Relaxed structures: amorphous Al0.8Sr0.2O1.4 on 4H-SiC

The learned potential PET-MAD made the insulator by melting and quenching. DFT then relaxed each cell, the stacks only partly.

A periodic stack with two interfaces, and hydrogen caps where the channel is cut (Al36C120H24O75Si120Sr9), relaxed in r2SCAN:
384
Lattice="9.2284 5.328 0 -9.2284 5.328 0 0 0 45.4624" pbc="T T T"
Si -1.536 2.657 0.002
Si -6.114 5.314 0.005
Si -3.092 5.311 0.011
Si 1.555 7.975 0.041
Si -9.202 5.338 0.131
Si 6.145 5.337 0.078
Si 4.621 7.951 0.061
C -4.608 4.427 0.636
C -1.557 4.441 0.626
C 1.509 4.426 0.555
C 4.596 4.432 0.582
C -6.135 7.089 0.583
C -3.065 7.1 0.559
C -0.005 7.085 0.564
C 3.074 7.083 0.639
C -3.068 1.771 0.669
C -0.016 1.768 0.664
C -7.66 4.44 0.651
C -1.527 9.763 0.664
Si -3.073 1.775 2.531
Si -0.005 1.778 2.527
Si -7.679 4.444 2.535
Si -4.612 4.441 2.524
Si -1.539 4.442 2.507
Si 1.531 4.439 2.465
Si 4.603 4.436 2.483
Si -6.147 7.102 2.484
Si -3.073 7.103 2.485
Si -0.002 7.093 2.487
Si 3.075 7.092 2.513
Si -1.537 9.765 2.535
C -1.538 0.888 3.142
C 1.538 0.888 3.142
C -6.152 3.552 3.142
C -3.076 3.552 3.142
C 0 3.552 3.142
C 3.076 3.552 3.142
C 6.152 3.552 3.142
C -4.614 6.216 3.142
C -1.538 6.216 3.142
C 1.538 6.216 3.142
C 4.614 6.216 3.142
C 0 8.88 3.142
Si -1.538 0.888 5.036
Si 1.538 0.888 5.036
Si -6.152 3.552 5.036
Si -3.076 3.552 5.036
Si 0 3.552 5.036
Si 3.076 3.552 5.036
Si 6.152 3.552 5.036
Si -4.614 6.216 5.036
Si -1.538 6.216 5.036
Si 1.538 6.216 5.036
Si 4.614 6.216 5.036
Si 0 8.88 5.036
C -3.076 1.776 5.666
C 0 1.776 5.666
C 3.076 1.776 5.666
C -7.69 4.44 5.666
C -4.614 4.44 5.666
C -1.538 4.44 5.666
C 1.538 4.44 5.666
C 4.614 4.44 5.666
C 7.69 4.44 5.666
C -3.076 7.104 5.666
C 0 7.104 5.666
C 3.076 7.104 5.666
Si -3.076 1.776 7.554
Si 0 1.776 7.554
Si 3.076 1.776 7.554
Si -7.69 4.44 7.554
Si -4.614 4.44 7.554
Si -1.538 4.44 7.554
Si 1.538 4.44 7.554
Si 4.614 4.44 7.554
Si 7.69 4.44 7.554
Si -3.076 7.104 7.554
Si 0 7.104 7.554
Si 3.076 7.104 7.554
C 0 0 8.178
C -4.614 2.664 8.178
C -1.538 2.664 8.178
C 1.538 2.664 8.178
C 4.614 2.664 8.178
C -6.152 5.328 8.178
C -3.076 5.328 8.178
C 0 5.328 8.178
C 3.076 5.328 8.178
C 6.152 5.328 8.178
C -1.538 7.992 8.178
C 1.538 7.992 8.178
Si 0 0 10.071
Si -4.614 2.664 10.071
Si -1.538 2.664 10.071
Si 1.538 2.664 10.071
Si 4.614 2.664 10.071
Si -6.152 5.328 10.071
Si -3.076 5.328 10.071
Si 0 5.328 10.071
Si 3.076 5.328 10.071
Si 6.152 5.328 10.071
Si -1.538 7.992 10.071
Si 1.538 7.992 10.071
C -3.076 1.776 10.702
C 0 1.776 10.702
C 3.076 1.776 10.702
C -7.69 4.44 10.702
C -4.614 4.44 10.702
C -1.538 4.44 10.702
C 1.538 4.44 10.702
C 4.614 4.44 10.702
C 7.69 4.44 10.702
C -3.076 7.104 10.702
C 0 7.104 10.702
C 3.076 7.104 10.702
H -3.076 1.776 11.772
H 0 1.776 11.772
H 3.076 1.776 11.772
H -7.69 4.44 11.772
H -4.614 4.44 11.772
H -1.538 4.44 11.772
H 1.538 4.44 11.772
H 4.614 4.44 11.772
H 7.69 4.44 11.772
H -3.076 7.104 11.772
H 0 7.104 11.772
H 3.076 7.104 11.772
H -3.076 1.776 15.632
H 0 1.776 15.632
H 3.076 1.776 15.632
H -7.69 4.44 15.632
H -4.614 4.44 15.632
H -1.538 4.44 15.632
H 1.538 4.44 15.632
H 4.614 4.44 15.632
H 7.69 4.44 15.632
H -3.076 7.104 15.632
H 0 7.104 15.632
H 3.076 7.104 15.632
C -3.076 1.776 16.702
C 0 1.776 16.702
C 3.076 1.776 16.702
C -7.69 4.44 16.702
C -4.614 4.44 16.702
C -1.538 4.44 16.702
C 1.538 4.44 16.702
C 4.614 4.44 16.702
C 7.69 4.44 16.702
C -3.076 7.104 16.702
C 0 7.104 16.702
C 3.076 7.104 16.702
Si 0 0 17.333
Si -4.614 2.664 17.333
Si -1.538 2.664 17.333
Si 1.538 2.664 17.333
Si 4.614 2.664 17.333
Si -6.152 5.328 17.333
Si -3.076 5.328 17.333
Si 0 5.328 17.333
Si 3.076 5.328 17.333
Si 6.152 5.328 17.333
Si -1.538 7.992 17.333
Si 1.538 7.992 17.333
C 0 0 19.227
C -4.614 2.664 19.227
C -1.538 2.664 19.227
C 1.538 2.664 19.227
C 4.614 2.664 19.227
C -6.152 5.328 19.227
C -3.076 5.328 19.227
C 0 5.328 19.227
C 3.076 5.328 19.227
C 6.152 5.328 19.227
C -1.538 7.992 19.227
C 1.538 7.992 19.227
Si -3.076 1.776 19.85
Si 0 1.776 19.85
Si 3.076 1.776 19.85
Si -7.69 4.44 19.85
Si -4.614 4.44 19.85
Si -1.538 4.44 19.85
Si 1.538 4.44 19.85
Si 4.614 4.44 19.85
Si 7.69 4.44 19.85
Si -3.076 7.104 19.85
Si 0 7.104 19.85
Si 3.076 7.104 19.85
C -3.076 1.776 21.738
C 0 1.776 21.738
C 3.076 1.776 21.738
C -7.69 4.44 21.738
C -4.614 4.44 21.738
C -1.538 4.44 21.738
C 1.538 4.44 21.738
C 4.614 4.44 21.738
C 7.69 4.44 21.738
C -3.076 7.104 21.738
C 0 7.104 21.738
C 3.076 7.104 21.738
Si -1.538 0.888 22.369
Si 1.538 0.888 22.369
Si -6.152 3.552 22.369
Si -3.076 3.552 22.369
Si 0 3.552 22.369
Si 3.076 3.552 22.369
Si 6.152 3.552 22.369
Si -4.614 6.216 22.369
Si -1.538 6.216 22.369
Si 1.538 6.216 22.369
Si 4.614 6.216 22.369
Si 0 8.88 22.369
C -1.538 0.888 24.262
C 1.538 0.888 24.262
C -6.152 3.552 24.262
C -3.076 3.552 24.262
C 0 3.552 24.262
C 3.076 3.552 24.262
C 6.152 3.552 24.262
C -4.614 6.216 24.262
C -1.538 6.216 24.262
C 1.538 6.216 24.262
C 4.614 6.216 24.262
C 0 8.88 24.262
Si -3.083 1.784 24.872
Si -0.007 1.769 24.874
Si -4.627 4.442 24.924
Si -1.549 4.444 24.9
Si 4.624 4.449 24.88
Si 1.542 4.454 24.885
Si -6.141 7.092 24.882
Si -3.073 7.111 24.892
Si 0.001 7.103 24.907
Si 3.086 7.102 24.889
Si -1.538 9.759 24.894
Si 1.536 9.756 24.909
C -3.08 1.798 26.725
C 4.633 4.464 26.733
C -0.009 1.766 26.85
C -1.558 4.445 26.777
C 7.684 4.437 26.774
C -4.657 4.463 26.843
C -6.136 7.089 26.849
C -3.079 7.124 26.755
C 0.022 7.096 26.795
C 3.1 7.101 26.754
C 1.521 9.746 26.794
C 1.556 4.47 26.892
Si 1.55 2.668 27.092
Si -4.608 2.674 27.404
Si -1.592 2.683 27.406
Si 4.652 2.725 27.412
Si -3.111 5.362 27.412
Si 6.167 5.367 27.36
Si -1.529 7.988 27.408
Si 1.585 7.955 27.412
Si -6.231 5.296 27.546
Si -0.049 5.335 27.469
Si 3.173 5.369 27.463
Si -0.018 10.591 27.454
O -1.711 2.593 29.026
O 4.63 2.937 29.006
O -3.076 5.52 29.023
O 6.172 5.49 28.995
O -1.476 7.891 29.041
O 1.864 7.925 29.038
O 4.674 7.942 29.047
O -0.228 5.343 29.085
O 3.451 5.492 29.074
O -0.064 10.454 29.072
O -6.508 5.285 29.175
Al -1.626 6.238 29.762
Al -3.099 2.095 30.049
Al 4.923 4.484 29.998
Al 1.696 9.34 30.159
Al 3.287 7.071 30.272
Al -1.179 9.768 30.422
Sr -0.028 2.678 30.854
O 6.415 3.879 30.928
O 4.959 6.508 31.046
Sr -4.892 6.628 30.962
O 0.254 8.977 31.109
O 2.994 8.685 31.242
O 3.989 3.863 31.388
O 7.981 5.939 31.447
O -1.923 6.017 31.423
O 2.325 6.164 31.449
O -2.648 3.033 31.586
Al -2.076 4.571 32.429
Al 3.242 5.058 32.432
O 1.67 2.422 32.486
Al 5.671 3.75 32.556
Sr 0.38 6.985 32.649
O -0.363 4.315 32.717
Al 5.687 6.964 32.741
O -5.887 5.413 32.971
Al -6.063 3.633 33.057
Al 8.24 5.459 33.142
O -4.045 7.498 33.051
O 4.887 5.313 33.263
O -1.924 9.246 33.467
Al 0.995 3.661 33.611
Al 1.952 1.146 33.683
O -4.585 2.754 33.677
O -3.073 4.91 33.814
O 2.205 4.893 33.834
O -8.66 5.439 33.817
O -2.113 1.364 33.92
O 1.926 8.286 34.119
Al -4.487 6.257 34.2
O 0.598 2.657 34.923
O -6.115 6.963 34.96
Al -3.706 3.764 35.107
Al -2.082 8.684 35.142
O -4.948 4.917 35.448
Sr 3.781 5.806 35.575
O -3.069 7.266 35.58
Al 6.95 6.484 35.688
Al 1.235 8.417 35.761
O -0.527 8.514 35.913
O 6.477 4.823 36.001
O -3.615 2.24 36.186
Al -6.146 5.886 36.376
O 1.679 6.857 36.485
Al 0.453 2.51 36.599
O -2.633 4.478 36.554
O -7.255 4.386 36.794
O -1.248 1.932 36.938
Al -3.117 6.125 36.921
O 1.646 1.442 37.362
O 0.611 4.062 37.415
O -4.798 6.366 37.549
Al 1.506 5.62 37.636
Al -2.585 3.103 37.666
O 3.113 5.017 38.006
Sr -2.012 9.075 38.067
Al -7.841 5.26 38.242
O -2.183 6.614 38.334
O -0.104 10.245 39.019
O -3.887 3.325 39.067
O -1.459 3.581 39.129
Al 0.247 4.01 39.166
O 0.526 5.857 39.162
Al -5.102 6.561 39.25
O -6.416 5.237 39.337
Al 3.188 4.258 39.59
Al -1.039 6.484 39.64
O 4.257 2.829 39.903
Al -5.248 4.071 39.996
O 1.596 3.506 40.084
Al -2.688 4.276 40.26
O -1.096 8.056 40.301
O -4.122 5.51 40.36
Al -0.382 9.618 40.631
O 3.513 5.378 40.881
O -1.474 5.428 41.04
O -5.55 3.372 41.544
O 7.501 4.953 41.559
O 1.031 9.434 41.565
O -2.961 3.566 41.856
Sr 5.338 6.465 41.998
Sr 1.699 6.659 41.979
Sr -3.013 7.365 41.991
Sr 2.82 3.349 42.357
Al -4.538 4.037 42.886
Al -1.669 4.302 42.976
Al 1.572 9.724 43.146
Al 7.75 4.638 43.242
O -6.067 5.048 43.743
O -3.181 5.167 43.746
O -0.31 5.273 43.7
O 2.984 5.393 43.744
O -4.567 7.941 43.73
O 1.433 2.429 43.838
O -1.537 8.26 43.773
O -4.556 2.636 43.905
O -1.528 2.782 43.853
O 6.327 5.366 43.915
O 1.572 8.127 43.877
O 0.094 10.512 43.903
Si -4.61 7.989 45.35
Si 1.511 2.618 45.405
Si -0.042 5.295 45.357
Si 3.046 5.325 45.359
Si -1.527 8.009 45.426

A periodic stack with two interfaces, and hydrogen caps where the channel is cut (Al36C120H24O75Si120Sr9), relaxed in r2SCAN:
384
Lattice="9.2284 5.328 0 -9.2284 5.328 0 0 0 46.1156" pbc="T T T"
Si 1.544 2.623 0.108
Si -1.538 2.655 0.059
Si 0.021 5.29 0.061
Si 3.067 5.31 0.091
C -4.607 4.395 0.515
C -0.001 1.742 0.634
C 4.617 4.442 0.64
C -6.133 7.081 0.625
C -3.073 7.103 0.599
C 0.003 7.07 0.608
C 3.055 7.101 0.593
C 6.158 7.073 0.606
C -1.517 9.75 0.63
C 1.543 9.756 0.622
C -1.526 4.434 0.667
C 1.545 4.404 0.667
Si -0.002 1.762 2.528
Si -4.615 4.428 2.468
Si -1.537 4.443 2.534
Si 4.619 4.441 2.52
Si -6.144 7.097 2.515
Si -3.074 7.105 2.496
Si -0.002 7.098 2.508
Si 3.073 7.11 2.499
Si 6.149 7.097 2.503
Si -1.532 9.766 2.513
Si 1.539 9.764 2.505
Si 1.539 4.433 2.551
C -1.538 0.888 3.142
C 1.538 0.888 3.142
C -6.152 3.552 3.142
C -3.076 3.552 3.142
C 0 3.552 3.142
C 3.076 3.552 3.142
C 6.152 3.552 3.142
C -4.614 6.216 3.142
C -1.538 6.216 3.142
C 1.538 6.216 3.142
C 4.614 6.216 3.142
C 0 8.88 3.142
Si -1.538 0.888 5.036
Si 1.538 0.888 5.036
Si -6.152 3.552 5.036
Si -3.076 3.552 5.036
Si 0 3.552 5.036
Si 3.076 3.552 5.036
Si 6.152 3.552 5.036
Si -4.614 6.216 5.036
Si -1.538 6.216 5.036
Si 1.538 6.216 5.036
Si 4.614 6.216 5.036
Si 0 8.88 5.036
C -3.076 1.776 5.666
C 0 1.776 5.666
C 3.076 1.776 5.666
C -7.69 4.44 5.666
C -4.614 4.44 5.666
C -1.538 4.44 5.666
C 1.538 4.44 5.666
C 4.614 4.44 5.666
C 7.69 4.44 5.666
C -3.076 7.104 5.666
C 0 7.104 5.666
C 3.076 7.104 5.666
Si -3.076 1.776 7.554
Si 0 1.776 7.554
Si 3.076 1.776 7.554
Si -7.69 4.44 7.554
Si -4.614 4.44 7.554
Si -1.538 4.44 7.554
Si 1.538 4.44 7.554
Si 4.614 4.44 7.554
Si 7.69 4.44 7.554
Si -3.076 7.104 7.554
Si 0 7.104 7.554
Si 3.076 7.104 7.554
C 0 0 8.178
C -4.614 2.664 8.178
C -1.538 2.664 8.178
C 1.538 2.664 8.178
C 4.614 2.664 8.178
C -6.152 5.328 8.178
C -3.076 5.328 8.178
C 0 5.328 8.178
C 3.076 5.328 8.178
C 6.152 5.328 8.178
C -1.538 7.992 8.178
C 1.538 7.992 8.178
Si 0 0 10.071
Si -4.614 2.664 10.071
Si -1.538 2.664 10.071
Si 1.538 2.664 10.071
Si 4.614 2.664 10.071
Si -6.152 5.328 10.071
Si -3.076 5.328 10.071
Si 0 5.328 10.071
Si 3.076 5.328 10.071
Si 6.152 5.328 10.071
Si -1.538 7.992 10.071
Si 1.538 7.992 10.071
C -3.076 1.776 10.702
C 0 1.776 10.702
C 3.076 1.776 10.702
C -7.69 4.44 10.702
C -4.614 4.44 10.702
C -1.538 4.44 10.702
C 1.538 4.44 10.702
C 4.614 4.44 10.702
C 7.69 4.44 10.702
C -3.076 7.104 10.702
C 0 7.104 10.702
C 3.076 7.104 10.702
H -3.076 1.776 11.772
H 0 1.776 11.772
H 3.076 1.776 11.772
H -7.69 4.44 11.772
H -4.614 4.44 11.772
H -1.538 4.44 11.772
H 1.538 4.44 11.772
H 4.614 4.44 11.772
H 7.69 4.44 11.772
H -3.076 7.104 11.772
H 0 7.104 11.772
H 3.076 7.104 11.772
H -3.076 1.776 15.632
H 0 1.776 15.632
H 3.076 1.776 15.632
H -7.69 4.44 15.632
H -4.614 4.44 15.632
H -1.538 4.44 15.632
H 1.538 4.44 15.632
H 4.614 4.44 15.632
H 7.69 4.44 15.632
H -3.076 7.104 15.632
H 0 7.104 15.632
H 3.076 7.104 15.632
C -3.076 1.776 16.702
C 0 1.776 16.702
C 3.076 1.776 16.702
C -7.69 4.44 16.702
C -4.614 4.44 16.702
C -1.538 4.44 16.702
C 1.538 4.44 16.702
C 4.614 4.44 16.702
C 7.69 4.44 16.702
C -3.076 7.104 16.702
C 0 7.104 16.702
C 3.076 7.104 16.702
Si 0 0 17.333
Si -4.614 2.664 17.333
Si -1.538 2.664 17.333
Si 1.538 2.664 17.333
Si 4.614 2.664 17.333
Si -6.152 5.328 17.333
Si -3.076 5.328 17.333
Si 0 5.328 17.333
Si 3.076 5.328 17.333
Si 6.152 5.328 17.333
Si -1.538 7.992 17.333
Si 1.538 7.992 17.333
C 0 0 19.227
C -4.614 2.664 19.227
C -1.538 2.664 19.227
C 1.538 2.664 19.227
C 4.614 2.664 19.227
C -6.152 5.328 19.227
C -3.076 5.328 19.227
C 0 5.328 19.227
C 3.076 5.328 19.227
C 6.152 5.328 19.227
C -1.538 7.992 19.227
C 1.538 7.992 19.227
Si -3.076 1.776 19.85
Si 0 1.776 19.85
Si 3.076 1.776 19.85
Si -7.69 4.44 19.85
Si -4.614 4.44 19.85
Si -1.538 4.44 19.85
Si 1.538 4.44 19.85
Si 4.614 4.44 19.85
Si 7.69 4.44 19.85
Si -3.076 7.104 19.85
Si 0 7.104 19.85
Si 3.076 7.104 19.85
C -3.076 1.776 21.738
C 0 1.776 21.738
C 3.076 1.776 21.738
C -7.69 4.44 21.738
C -4.614 4.44 21.738
C -1.538 4.44 21.738
C 1.538 4.44 21.738
C 4.614 4.44 21.738
C 7.69 4.44 21.738
C -3.076 7.104 21.738
C 0 7.104 21.738
C 3.076 7.104 21.738
Si -1.538 0.888 22.369
Si 1.538 0.888 22.369
Si -6.152 3.552 22.369
Si -3.076 3.552 22.369
Si 0 3.552 22.369
Si 3.076 3.552 22.369
Si 6.152 3.552 22.369
Si -4.614 6.216 22.369
Si -1.538 6.216 22.369
Si 1.538 6.216 22.369
Si 4.614 6.216 22.369
Si 0 8.88 22.369
C -1.538 0.888 24.262
C 1.538 0.888 24.262
C -6.152 3.552 24.262
C -3.076 3.552 24.262
C 0 3.552 24.262
C 3.076 3.552 24.262
C 6.152 3.552 24.262
C -4.614 6.216 24.262
C -1.538 6.216 24.262
C 1.538 6.216 24.262
C 4.614 6.216 24.262
C 0 8.88 24.262
Si -0.002 1.77 24.89
Si 3.067 1.784 24.917
Si -4.609 4.445 24.875
Si -1.545 4.448 24.865
Si 1.541 4.441 24.894
Si 4.615 4.439 24.918
Si -3.074 7.108 24.901
Si -0.001 7.112 24.916
Si 3.076 7.102 24.887
Si 6.15 7.098 24.855
Si -1.534 9.766 24.927
Si 1.534 9.768 24.898
C -4.598 4.459 26.748
C -1.563 4.465 26.727
C 6.145 7.099 26.727
C -0.029 1.774 26.769
C -7.692 4.448 26.776
C 4.615 4.447 26.831
C 1.533 4.459 26.767
C -3.078 7.122 26.779
C -0.002 7.13 26.85
C 3.085 7.108 26.765
C 3.041 1.804 26.86
C 7.702 4.448 26.85
Si -4.596 2.676 27.296
Si -1.573 2.69 27.266
Si 1.452 2.707 27.429
Si 4.617 2.669 27.443
Si -6.146 5.325 27.357
Si -0.021 5.328 27.352
Si 6.161 5.344 27.421
Si -3.078 5.357 27.436
Si 1.57 8.006 27.417
Si -9.201 5.339 27.515
Si 3.063 5.34 27.471
Si -1.558 8.006 27.487
O -1.72 2.796 28.934
O -4.501 2.73 28.977
O -6.056 5.164 28.991
O -0.127 5.173 28.966
O 1.128 2.775 29.058
O -9.076 5.352 29.13
O 3.024 5.356 29.079
O -3.079 5.493 29.073
O 6.194 5.547 29.068
O -4.492 7.917 29.092
O 1.799 8.029 29.062
O -1.704 7.971 29.157
Al -5.98 3.546 29.667
Al -0.327 3.59 29.752
Al -3 1.831 29.863
Al -3.103 7.064 29.851
Sr -7.195 6.491 30.614
Sr 4.522 4.468 30.72
Sr 1.336 6.043 30.663
Sr -1.153 9.858 30.943
O -1.718 1.59 31.14
O 5.053 6.913 31.235
O -6.087 3.732 31.362
O -0.247 4.175 31.355
O 2.731 3.31 31.522
O -3.243 7.528 31.576
Al 3.87 7.779 32.256
Al -2.816 1.7 32.545
O 2.703 6.572 32.664
Al -0.17 3.893 33.04
Al 2.621 2.889 33.141
O 6.492 5.376 33.176
Al -3.699 7.036 33.231
O -0.103 10.328 33.313
O 0.946 2.422 33.352
O -4.051 2.775 33.387
O -5.533 6.775 33.434
O -1.529 2.751 33.542
Al -0.363 1.351 33.793
O -3.025 5.556 33.797
O 0.555 5.219 33.877
Al 2.179 5.78 34.115
O 3.01 4.165 34.314
Al -3.292 3.974 34.442
O -3.748 8.44 34.516
Al 6.551 4.533 34.712
O -7.279 4.895 34.949
Al -5.832 5.843 34.953
Al 0.18 9.86 35.05
O -4.909 4.327 35.377
O 2.975 6.892 35.383
O -0.569 0.988 35.503
Al 3.997 3.396 35.578
O 5.953 5.858 35.768
Al 2.564 8.704 35.809
O -1.399 9.126 35.755
O 0.839 8.315 35.899
O -2.695 3.33 35.995
O -5.75 7.154 36.099
Al -2.004 1.708 36.349
Al 4.317 6.203 36.37
O 3.818 4.583 36.866
Al -0.51 8 36.972
Al -4.245 3.848 37.072
O -6.279 4.059 37.417
O -0.904 6.351 37.391
O 4.68 7.465 37.498
O -1.737 1.726 38.044
O -3.684 5.268 37.953
Sr 1.353 4.906 38.368
Al -2.086 5.735 38.526
Sr -5.659 6.718 38.487
O 0.14 8.624 38.604
Al 1.871 9.216 38.821
Al -0.846 2.572 39.248
O 0.94 2.691 39.274
O -1.612 4.218 39.431
O -7.38 5.456 39.548
Sr 5.442 6.444 39.506
O -2.064 7.141 39.741
O 2.734 8.199 39.911
O 3.227 5.377 39.998
O 0.655 6.363 40.151
Al -0.397 7.757 40.196
O 4.329 2.77 40.421
Al 0.929 1.263 40.489
O -0.845 1.397 40.581
Al 2.269 6.724 40.701
Al -2.617 4.204 40.99
Al -3.417 7.268 40.972
O -3.755 5.543 41.093
O -3.556 2.744 41.187
Al 3.547 4.133 41.216
O -0.021 8.571 41.743
Sr -5.715 4.131 41.942
O 1.567 0.951 42.075
O 2.085 3.987 42.133
O -1.378 4.096 42.191
O -2.794 8.29 42.188
O 2.782 7.061 42.308
O 4.672 5.001 42.437
Sr -2.024 1.442 42.653
Al 3.835 6.307 43.394
Al 5.657 3.779 43.456
Al -0.051 8.566 43.462
Al 1.554 0.949 43.748
Al 1.605 4.245 43.716
Al -1.506 4.432 43.825
O -9.112 5.325 44.393
O -6.309 5.423 44.438
O 4.586 7.577 44.389
O 1.329 8.086 44.444
O 1.51 2.615 44.525
O 4.63 2.805 44.479
O 0.107 5.039 44.468
O 6.212 5.169 44.474
O -2.839 5.302 44.485
O 2.879 5.254 44.537
O -1.427 8.129 44.468
O -1.505 2.802 44.553
Si 4.619 7.904 46.008
Si 4.618 2.669 46.085
Si -6.151 5.306 46.067
Si -3.056 5.328 46.089
Si 6.179 5.289 46.11
Si -1.523 7.982 46.09
Si 1.507 7.998 46.059
Si 0.007 10.622 46.098
